Relaxed structures from a DFT study of O on As's site at the As core of the 90° Shockley partial in GaAs (F-43m)

They can include metastable forms and reference structures, such as a clean host or a free molecule. Learned potentials proposed many of the starting structures, and made any amorphous part.

The defect in the dipole's cell (As287Ga288O, charge +1), relaxed in r2SCAN:
576
Lattice="19.6274 -19.6999 0.0151 21.968 19.6999 -0.0305 0 0 16.0337" pbc="T T T"
As 20.434 -16.823 0.029
Ga 22.723 -15.989 0.022
As 15.679 -13.532 0.026
As 22.622 -13.535 0.012
Ga 17.996 -12.707 0.021
As 10.982 -10.266 0.027
As 17.966 -10.247 0.013
Ga 13.311 -9.425 0.005
Ga 20.284 -9.429 0.006
As 20.321 -6.97 0.001
Ga 8.599 -6.134 0.023
Ga 15.699 -6.143 0.002
As 8.507 -3.669 0.026
Ga 3.809 -2.877 0.026
Ga 18.188 -2.866 -0.004
As 18.534 -0.419 -0.006
As 38.105 -0.425 0.046
Ga 1.104 0.42 0.036
As 35.456 2.841 0.032
As 14.356 3.008 -0.009
Ga 37.761 3.71 0.012
Ga 16.646 3.767 -0.011
As 30.616 6.075 0.022
As 16.708 6.202 -0.001
As 23.59 6.161 -0.01
Ga 32.946 6.941 0.009
Ga 19.006 7.005 -0.009
Ga 25.925 6.962 -0.004
As 25.953 9.426 -0.001
As 19.02 9.452 0.002
Ga 14.416 10.25 0.02
Ga 28.282 10.237 0.013
Ga 21.321 10.271 -0.005
As 21.275 12.726 0.001
As 28.251 12.709 0.001
Ga 16.656 13.526 0.022
Ga 23.581 13.539 -0.003
As 23.469 15.998 -0.003
Ga 18.809 16.822 0.021
As 36.171 -3.726 0.064
Ga 31.757 -2.728 0.073
O 31.843 -0.769 0.054
As 3.459 -0.42 0.078
Ga 7.897 0.423 0.077
Ga 35.739 0.382 0.112
Ga 30.612 3.586 0.057
As 14.374 12.696 0.063
Ga 13.902 0.624 0.242
Ga 11.627 0.62 1.331
Ga 31.677 0.109 1.829
As 12.234 -3.577 1.865
As 29.093 -0.525 1.88
Ga 24.368 0.416 1.912
As 10.969 2.94 1.902
Ga 8.703 7.027 1.945
As 16.984 -16.812 2.041
Ga 19.284 -15.98 2.034
As 19.17 -13.528 2.022
As 26.045 -13.497 1.99
Ga 14.479 -12.739 2.031
Ga 21.472 -12.707 2.014
As 14.47 -10.257 2.017
As 21.439 -10.253 2.007
As 28.308 -10.243 1.981
Ga 30.616 -9.476 1.989
Ga 9.818 -9.411 2.036
Ga 16.801 -9.429 2.02
Ga 23.74 -9.426 2.002
As 16.841 -6.96 2.02
As 23.771 -6.975 1.995
As 30.592 -7.049 1.985
As 9.827 -6.914 2.022
Ga 26.079 -6.167 1.985
Ga 12.174 -6.067 1.952
Ga 19.177 -6.147 2.008
As 5.022 -3.682 2.037
As 19.307 -3.685 2.009
As 26.183 -3.715 1.974
Ga 21.649 -2.854 1.989
Ga 28.492 -2.92 1.969
Ga 14.672 -2.82 1.98
As 21.995 -0.407 1.969
Ga 17.491 0.435 2.013
Ga 39.264 0.433 2.011
As 31.825 2.64 2.007
As 4.238 2.875 2.012
As 17.718 2.887 1.994
As 24.656 2.866 1.97
Ga 27.041 3.644 1.973
Ga 34.192 3.589 2.018
Ga 20.03 3.711 1.99
Ga 6.49 3.766 1.968
Ga 13.216 3.833 1.972
As 27.102 6.117 1.989
As 34.118 6.083 2.009
As 20.13 6.165 1.994
As 13.269 6.25 1.997
Ga 29.458 6.901 2.038
Ga 15.573 7.011 2.001
Ga 22.443 6.989 1.993
As 15.571 9.449 2.013
As 22.473 9.448 2
As 29.471 9.399 2.015
Ga 17.866 10.263 2.004
Ga 24.791 10.262 2.001
As 17.819 12.71 2.012
As 24.76 12.726 2.003
Ga 20.108 13.536 2.006
Ga 27.08 13.551 2.008
As 19.993 15.989 2.007
Ga 22.277 16.816 1.998
As 21.964 19.274 2.003
Ga 32.83 -6.134 2.05
As 32.75 -3.662 2.126
Ga 7.341 -2.813 2.069
Ga 35.019 -2.845 2.059
As 34.449 -0.451 2.058
As 15.184 -0.4 2.06
Ga 4.633 0.429 2.073
As 7.025 -0.355 2.207
As 11.759 -0.367 3.669
Ga 27.825 0.348 3.81
Ga 11.17 -2.768 3.921
As 25.46 -0.429 3.913
Ga 35.759 0.415 3.935
Ga 9.859 3.817 3.934
As 9.847 6.245 3.943
As 20.438 -16.821 4.038
Ga 22.725 -15.986 4.03
As 15.687 -13.53 4.032
As 22.616 -13.538 4.019
Ga 18.003 -12.707 4.026
Ga 24.906 -12.713 4.009
As 10.982 -10.278 4.033
As 24.865 -10.269 4.004
As 17.975 -10.249 4.018
Ga 27.16 -9.467 3.991
Ga 13.302 -9.398 4.014
Ga 20.292 -9.431 4.011
As 20.331 -6.973 4.006
As 27.159 -7.037 3.993
As 13.322 -6.905 3.99
Ga 29.465 -6.311 3.998
Ga 15.678 -6.113 4.021
Ga 22.646 -6.145 3.996
Ga 8.67 -6.027 4.033
As 29.472 -3.906 3.973
As 22.773 -3.689 3.986
As 36.202 -3.724 4.02
As 15.775 -3.642 4.027
As 8.691 -3.512 4.037
Ga 3.784 -2.89 4.032
Ga 25.095 -2.869 3.969
Ga 18.159 -2.845 4.008
As 3.449 -0.43 4.032
As 38.128 -0.412 3.991
Ga 1.12 0.425 4.021
Ga 20.88 0.429 3.996
As 28.2 2.786 3.98
As 14.293 2.89 3.958
As 21.162 2.879 3.988
As 35.442 2.866 4.027
As 7.575 2.994 3.993
Ga 16.59 3.708 3.994
Ga 23.503 3.701 3.974
Ga 37.758 3.713 4.009
As 30.636 5.986 4.031
As 16.682 6.162 4.001
As 23.602 6.163 3.989
Ga 32.945 6.923 4.015
Ga 12.139 7.039 3.996
Ga 18.986 6.979 3.997
Ga 25.939 6.971 3.988
As 19.007 9.431 4.002
As 25.974 9.444 3.998
As 12.124 9.465 3.995
Ga 14.419 10.269 4.003
Ga 21.309 10.257 4.004
Ga 28.308 10.274 4.008
As 14.38 12.712 4.011
As 21.266 12.713 4.007
As 28.306 12.765 4.004
Ga 16.665 13.529 4.009
Ga 23.571 13.529 4.005
As 23.452 15.986 4.004
Ga 18.832 16.833 4.003
As 18.516 -0.399 4.053
Ga 14.063 0.424 4.054
Ga 30.648 3.441 4.058
Ga 31.658 -2.957 4.24
Ga 8.049 0.608 4.271
As 31.207 -0.571 4.692
Ga 10.319 0.612 5.353
As 28.927 -0.626 5.747
Ga 24.36 0.427 5.93
As 10.947 2.932 5.914
As 16.966 -16.817 6.05
Ga 19.272 -15.989 6.043
As 19.163 -13.534 6.034
As 26.043 -13.5 6.025
Ga 14.509 -12.704 6.033
Ga 21.467 -12.715 6.026
As 21.431 -10.26 6.019
As 28.308 -10.252 5.995
As 14.485 -10.234 6.016
Ga 30.609 -9.469 6.02
Ga 9.818 -9.415 6.033
Ga 16.814 -9.421 6.02
Ga 23.732 -9.436 6.006
As 16.853 -6.959 6.011
As 23.756 -6.987 6.004
As 30.606 -7.044 6.02
As 9.826 -6.918 6.034
Ga 26.062 -6.193 5.996
Ga 12.17 -6.066 6.013
Ga 19.186 -6.145 6.007
As 4.999 -3.71 6.028
As 19.316 -3.687 5.998
As 26.138 -3.749 5.988
As 12.224 -3.571 6.008
Ga 28.442 -3.015 5.956
Ga 21.658 -2.857 5.988
Ga 35.088 -2.921 6.036
Ga 7.31 -2.836 6.023
As 34.842 -0.461 5.995
As 22.013 -0.412 5.98
Ga 39.273 0.429 5.99
As 4.231 2.884 6.022
As 17.701 2.881 6.001
As 24.646 2.874 5.976
Ga 13.237 3.737 5.968
Ga 20.025 3.7 5.989
Ga 27.016 3.668 5.959
Ga 6.497 3.763 6.024
As 27.095 6.133 5.99
As 34.16 6.144 6.024
As 13.257 6.182 5.984
As 20.125 6.159 6
Ga 29.452 6.907 6.006
Ga 8.706 7.013 5.964
Ga 15.551 6.998 5.998
Ga 22.443 6.978 5.994
As 15.559 9.443 6.005
As 22.469 9.438 6.005
As 29.469 9.403 6.007
Ga 17.861 10.247 6.003
Ga 24.789 10.248 6.002
As 17.82 12.692 6.002
As 24.75 12.711 6.007
Ga 20.106 13.536 6.009
Ga 27.07 13.528 6.004
As 19.994 15.992 6.007
Ga 22.28 16.822 6.009
As 21.993 19.285 6.004
Ga 32.899 -6.264 6.072
As 32.874 -3.842 6.134
Ga 14.637 -2.789 6.054
As 6.774 -0.414 6.106
Ga 4.476 0.43 6.059
Ga 17.338 0.436 6.056
As 31.941 2.773 6.14
Ga 34.25 3.679 6.05
As 14.938 -0.336 6.19
Ga 32.576 0.375 6.445
As 10.187 -0.398 7.677
Ga 27.905 0.402 7.838
Ga 10.823 -2.796 7.924
As 25.506 -0.421 7.906
Ga 9.872 3.78 7.932
Ga 22.721 -15.99 8.042
As 15.68 -13.531 8.044
As 22.621 -13.536 8.03
Ga 17.998 -12.707 8.039
Ga 24.902 -12.675 8.018
As 10.982 -10.263 8.045
As 17.967 -10.247 8.03
As 24.875 -10.234 8.013
Ga 13.311 -9.422 8.023
Ga 20.285 -9.429 8.022
Ga 27.179 -9.433 7.999
As 20.32 -6.97 8.017
As 27.199 -6.989 8.002
As 13.351 -6.945 7.997
Ga 29.504 -6.199 8.017
Ga 8.597 -6.136 8.039
Ga 15.699 -6.141 8.018
Ga 22.638 -6.147 8.007
As 36.225 -3.787 8.025
As 8.504 -3.67 8.043
As 15.825 -3.681 8.011
As 22.761 -3.687 7.999
As 29.563 -3.748 8.002
Ga 3.807 -2.88 8.045
Ga 18.187 -2.863 8.007
Ga 25.084 -2.861 7.981
As 18.538 -0.417 8.001
As 38.236 -0.435 8.024
Ga 20.874 0.43 7.97
Ga 35.934 0.385 7.971
As 28.199 2.841 7.957
As 7.625 2.888 8.007
As 21.154 2.879 7.994
As 14.357 3.009 8.005
Ga 23.494 3.703 7.982
Ga 37.757 3.711 8.034
Ga 16.644 3.774 8.001
As 30.612 6.085 8.034
As 9.839 6.21 7.962
As 16.703 6.212 8.007
As 23.593 6.159 8
Ga 32.945 6.945 8.023
Ga 12.138 6.989 7.988
Ga 19.005 7.007 8.005
Ga 25.929 6.958 7.999
As 12.132 9.416 7.992
As 25.953 9.423 8.01
As 19.015 9.453 8.013
Ga 14.429 10.217 8.028
Ga 28.286 10.223 8.018
Ga 21.318 10.269 8.01
As 21.272 12.724 8.016
As 28.251 12.7 8.014
Ga 16.683 13.475 8.015
Ga 23.579 13.537 8.014
As 23.467 15.996 8.015
Ga 18.846 16.801 8.024
As 20.432 -16.824 8.05
As 3.462 -0.423 8.103
Ga 1.111 0.42 8.069
Ga 7.891 0.419 8.095
As 35.452 2.824 8.05
Ga 30.604 3.601 8.067
As 14.4 12.648 8.064
Ga 31.875 -3.019 8.192
Ga 13.903 0.624 8.26
As 32.445 -0.644 8.733
Ga 11.63 0.618 9.344
As 34.704 -0.618 9.84
As 12.235 -3.576 9.881
As 28.766 -0.481 9.915
Ga 24.326 0.426 9.915
As 10.97 2.937 9.918
As 19.165 -13.533 10.041
As 26.041 -13.505 10.008
Ga 14.466 -12.751 10.047
Ga 21.468 -12.711 10.032
As 14.463 -10.266 10.035
As 21.433 -10.257 10.024
As 28.302 -10.26 9.998
Ga 30.612 -9.509 10.006
Ga 16.796 -9.436 10.036
Ga 23.735 -9.431 10.019
As 30.6 -7.088 10.005
As 16.835 -6.965 10.036
As 23.761 -6.98 10.011
As 9.827 -6.913 10.04
Ga 19.171 -6.151 10.022
Ga 26.066 -6.174 10
Ga 12.174 -6.066 9.969
As 19.298 -3.688 10.022
As 26.156 -3.719 9.988
Ga 35.101 -3.034 10.047
Ga 21.636 -2.856 9.998
Ga 28.464 -2.94 9.995
Ga 14.675 -2.818 9.996
As 21.968 -0.408 9.979
Ga 17.499 0.437 10.026
As 4.236 2.871 10.031
As 17.72 2.891 10.007
As 24.643 2.871 9.983
Ga 34.155 3.559 10.043
Ga 20.033 3.711 10.004
Ga 27.022 3.658 9.987
Ga 6.488 3.759 9.985
Ga 13.216 3.83 9.988
As 27.094 6.127 10.005
As 34.101 6.063 10.025
As 13.27 6.245 10.013
As 20.129 6.167 10.01
Ga 8.699 7.013 9.962
Ga 15.575 7.004 10.021
Ga 22.445 6.986 10.008
As 15.573 9.439 10.038
As 22.47 9.446 10.016
As 29.468 9.405 10.033
Ga 17.868 10.252 10.025
Ga 24.79 10.258 10.016
As 17.822 12.698 10.035
As 24.756 12.723 10.021
Ga 20.11 13.528 10.027
Ga 27.078 13.546 10.022
As 19.997 15.982 10.031
Ga 22.279 16.812 10.022
As 21.958 19.271 10.038
As 16.979 -16.819 10.063
Ga 19.281 -15.985 10.056
Ga 9.818 -9.41 10.053
Ga 32.886 -6.312 10.112
As 5.018 -3.686 10.056
Ga 7.338 -2.815 10.088
As 15.192 -0.398 10.075
Ga 4.628 0.424 10.099
Ga 39.256 0.428 10.052
As 31.707 2.763 10.134
Ga 29.448 6.91 10.053
As 32.852 -3.892 10.21
As 7.02 -0.357 10.228
Ga 31.01 0.393 10.394
As 11.762 -0.366 11.683
Ga 11.172 -2.767 11.938
Ga 27.63 0.395 11.875
Ga 22.724 -15.991 12.048
As 15.668 -13.552 12.048
As 22.612 -13.543 12.037
Ga 17.989 -12.723 12.043
Ga 24.901 -12.72 12.025
As 17.964 -10.262 12.035
As 24.857 -10.277 12.02
Ga 27.152 -9.481 12.006
Ga 13.299 -9.402 12.032
Ga 20.282 -9.441 12.028
As 27.143 -7.053 12.005
As 20.318 -6.983 12.022
As 13.321 -6.908 12.007
Ga 29.452 -6.347 12.003
Ga 22.631 -6.154 12.012
Ga 15.676 -6.115 12.038
Ga 8.671 -6.026 12.049
As 29.438 -3.941 11.981
As 22.743 -3.698 12.001
As 15.775 -3.643 12.044
Ga 25.057 -2.878 11.984
Ga 18.158 -2.846 12.026
As 25.332 -0.427 11.959
As 38.036 -0.431 11.998
Ga 20.88 0.428 12.021
Ga 35.629 0.398 12.016
As 28.146 2.812 12.019
As 35.402 2.844 12.047
As 14.296 2.89 11.976
As 21.159 2.878 12.007
As 7.576 2.99 12.01
Ga 16.594 3.707 12.012
Ga 23.499 3.7 11.997
Ga 37.741 3.689 12.027
Ga 9.86 3.812 11.95
As 9.846 6.238 11.96
As 16.683 6.16 12.024
As 23.6 6.162 12.009
Ga 32.937 6.92 12.038
Ga 12.138 7.026 12.015
Ga 18.986 6.979 12.019
Ga 25.936 6.971 12.012
As 12.126 9.449 12.016
As 19.005 9.433 12.03
As 25.972 9.444 12.018
Ga 21.308 10.256 12.024
Ga 28.304 10.278 12.027
As 21.263 12.713 12.034
As 28.305 12.767 12.021
Ga 16.676 13.495 12.048
Ga 23.568 13.527 12.026
As 23.446 15.985 12.03
Ga 18.836 16.821 12.03
As 20.437 -16.826 12.058
As 10.98 -10.281 12.051
As 36.221 -3.76 12.078
As 8.692 -3.512 12.053
Ga 3.78 -2.892 12.053
As 3.436 -0.433 12.06
As 18.517 -0.399 12.072
Ga 1.1 0.418 12.059
Ga 14.068 0.424 12.069
As 30.603 6.052 12.091
Ga 14.431 10.221 12.054
As 14.403 12.651 12.099
Ga 31.65 -3.067 12.183
Ga 30.578 3.548 12.158
Ga 8.052 0.605 12.288
As 31.1 -0.678 12.657
Ga 10.323 0.611 13.368
As 28.831 -0.646 13.717
As 10.948 2.932 13.932
As 26.043 -13.501 14.042
Ga 21.46 -12.722 14.042
As 14.475 -10.252 14.032
As 21.424 -10.267 14.035
As 28.306 -10.254 14.011
Ga 30.609 -9.476 14.034
Ga 16.805 -9.432 14.037
Ga 23.725 -9.444 14.023
As 30.594 -7.05 14.031
As 16.847 -6.968 14.028
As 23.742 -6.997 14.018
Ga 19.181 -6.151 14.026
Ga 26.046 -6.206 14.008
Ga 12.171 -6.066 14.03
As 26.095 -3.764 13.994
As 5.001 -3.709 14.045
As 19.31 -3.692 14.019
As 12.226 -3.571 14.024
Ga 28.39 -3.045 13.955
Ga 21.65 -2.862 14.015
Ga 7.312 -2.836 14.04
As 21.993 -0.415 14.022
Ga 24.33 0.431 14.007
Ga 39.17 0.413 14.034
As 4.234 2.883 14.038
As 17.702 2.878 14.021
As 24.629 2.876 14.012
Ga 13.238 3.735 13.986
Ga 20.025 3.698 14.012
Ga 26.994 3.672 14.013
Ga 6.499 3.763 14.04
As 27.086 6.138 14.025
As 34.136 6.106 14.041
As 13.259 6.179 14.006
As 20.127 6.157 14.02
Ga 8.706 7.012 13.98
Ga 15.556 6.986 14.03
Ga 22.443 6.977 14.015
As 22.47 9.437 14.024
As 29.461 9.427 14.039
Ga 24.789 10.248 14.023
Ga 17.86 10.252 14.037
As 24.752 12.711 14.025
Ga 20.101 13.542 14.037
Ga 27.07 13.529 14.022
As 19.981 16 14.046
Ga 22.269 16.826 14.035
As 21.928 19.283 14.029
As 16.958 -16.825 14.064
Ga 19.268 -15.997 14.057
As 19.155 -13.542 14.05
Ga 14.489 -12.728 14.051
Ga 9.818 -9.412 14.053
As 9.827 -6.916 14.051
Ga 32.87 -6.231 14.109
Ga 35.067 -2.93 14.07
Ga 14.638 -2.79 14.072
As 34.717 -0.487 14.1
As 6.778 -0.414 14.124
Ga 4.481 0.43 14.075
Ga 17.341 0.434 14.077
Ga 34.196 3.626 14.085
Ga 29.432 6.944 14.06
As 15.566 9.428 14.055
As 17.815 12.702 14.056
As 32.828 -3.783 14.164
As 14.939 -0.336 14.207
As 31.889 2.673 14.184
Ga 32.386 0.189 14.504
As 10.191 -0.397 15.693
Ga 10.825 -2.796 15.94
As 25.556 -0.429 15.941
Ga 27.999 0.353 15.926
Ga 9.874 3.785 15.949
Ga 24.903 -12.673 16.034
As 24.876 -10.232 16.028
Ga 27.179 -9.427 16.013
As 27.195 -6.983 16.012
As 13.352 -6.947 16.013
Ga 29.498 -6.188 16.02
Ga 22.639 -6.148 16.027
As 15.826 -3.683 16.03
As 22.765 -3.688 16.021
As 29.536 -3.738 15.983
Ga 25.09 -2.862 16.011
Ga 20.867 0.428 16.01
As 28.211 2.815 15.984
As 7.628 2.891 16.024
As 21.15 2.876 16.019
Ga 23.488 3.705 16.016
As 9.84 6.215 15.98
Ga 12.139 6.997 16.006
As 12.129 9.427 16.012
